Relaxed structures: La3Sn4Bi

One point defect at a time was put into La3Sn4Bi: La vacancy (8-fold site); Bi vacancy; Sn-on-Bi antisite. The perfect cell has 32 atoms. Its lattice was held, and the atoms relaxed.

A neutral La vacancy (8-fold site) in La3Sn4Bi (I4/mcm), 32-atom cell, relaxed in r2SCAN:
{"group": "Amm2", "cell": {"a": 12.645, "b": 12.42, "c": 12.42}, "sites": [["Bi", "4d", 0, 0.2421, 0.2451], ["Bi", "4e", 0.5, 0.2486, 0.2504], ["La", "2a", 0, 0, 0.8473], ["La", "2b", 0.5, 0, 0.3405], ["La", "2b", 0.5, 0, 0.6609], ["La", "4d", 0, 0.164, 0.4978], ["La", "4e", 0.5, 0.1613, 0.0008], ["La", "8f", 0.2488, 0.2479, 0.7506], ["Sn", "4c", 0.1765, 0, 0.3541], ["Sn", "4c", 0.1787, 0, 0.6389], ["Sn", "4c", 0.319, 0, 0.8626], ["Sn", "4c", 0.319, 0, 0.1407], ["Sn", "8f", 0.1878, 0.1421, 0.0036], ["Sn", "8f", 0.315, 0.1389, 0.4986]]}

A neutral La vacancy (8-fold site) in La3Sn4Bi (I4/mcm), 32-atom cell, relaxed in PBEsol:
{"group": "Amm2", "cell": {"a": 12.442, "b": 12.223, "c": 12.223}, "sites": [["Bi", "4d", 0, 0.2346, 0.2427], ["Bi", "4e", 0.5, 0.2478, 0.2496], ["La", "2a", 0, 0, 0.8478], ["La", "2b", 0.5, 0, 0.3439], ["La", "2b", 0.5, 0, 0.6584], ["La", "4d", 0, 0.1619, 0.4984], ["La", "4e", 0.5, 0.1598, 0], ["La", "8f", 0.2491, 0.2472, 0.7513], ["Sn", "4c", 0.1724, 0, 0.3499], ["Sn", "4c", 0.1769, 0, 0.6425], ["Sn", "4c", 0.3196, 0, 0.8599], ["Sn", "4c", 0.3213, 0, 0.1434], ["Sn", "8f", 0.1838, 0.1419, 0.005], ["Sn", "8f", 0.3149, 0.1403, 0.4983]]}

A neutral Bi vacancy in La3Sn4Bi (I4/mcm), 32-atom cell, relaxed in r2SCAN:
{"group": "P4/m", "cell": {"a": 8.782, "c": 12.645}, "sites": [["Bi", "1b", 0, 0, 0.5], ["Bi", "1c", 0.5, 0.5, 0], ["Bi", "1d", 0.5, 0.5, 0.5], ["La", "2g", 0, 0, 0.2463], ["La", "2h", 0.5, 0.5, 0.2499], ["La", "4j", 0.1615, 0.3363, 0], ["La", "4k", 0.1608, 0.662, 0.5], ["Sn", "8l", 0.1353, 0.6435, 0.1767], ["Sn", "8l", 0.1388, 0.363, 0.3174]]}

A neutral Bi vacancy in La3Sn4Bi (I4/mcm), 32-atom cell, relaxed in PBEsol:
{"group": "P4/m", "cell": {"a": 8.643, "c": 12.442}, "sites": [["Bi", "1b", 0, 0, 0.5], ["Bi", "1c", 0.5, 0.5, 0], ["Bi", "1d", 0.5, 0.5, 0.5], ["La", "2g", 0, 0, 0.2445], ["La", "2h", 0.5, 0.5, 0.25], ["La", "4j", 0.1588, 0.3363, 0], ["La", "4k", 0.1586, 0.6594, 0.5], ["Sn", "8l", 0.1387, 0.6437, 0.1764], ["Sn", "8l", 0.141, 0.3596, 0.3188]]}

A neutral Sn-on-Bi antisite in La3Sn4Bi (I4/mcm), 32-atom cell, relaxed in r2SCAN:
{"group": "P4/m", "cell": {"a": 8.782, "c": 12.645}, "sites": [["Bi", "1b", 0, 0, 0.5], ["Bi", "1c", 0.5, 0.5, 0], ["Bi", "1d", 0.5, 0.5, 0.5], ["La", "2g", 0, 0, 0.248], ["La", "2h", 0.5, 0.5, 0.2496], ["La", "4j", 0.1606, 0.3357, 0], ["La", "4k", 0.1614, 0.6616, 0.5], ["Sn", "1a", 0, 0, 0], ["Sn", "8l", 0.1379, 0.6394, 0.1807], ["Sn", "8l", 0.1388, 0.3612, 0.3177]]}

A neutral Sn-on-Bi antisite in La3Sn4Bi (I4/mcm), 32-atom cell, relaxed in PBEsol:
{"group": "P4/m", "cell": {"a": 8.643, "c": 12.442}, "sites": [["Bi", "1b", 0, 0, 0.5], ["Bi", "1c", 0.5, 0.5, 0], ["Bi", "1d", 0.5, 0.5, 0.5], ["La", "2g", 0, 0, 0.2483], ["La", "2h", 0.5, 0.5, 0.2497], ["La", "4j", 0.1584, 0.3389, 0], ["La", "4k", 0.1591, 0.659, 0.5], ["Sn", "1a", 0, 0, 0], ["Sn", "8l", 0.1405, 0.6422, 0.1792], ["Sn", "8l", 0.1415, 0.3586, 0.3189]]}
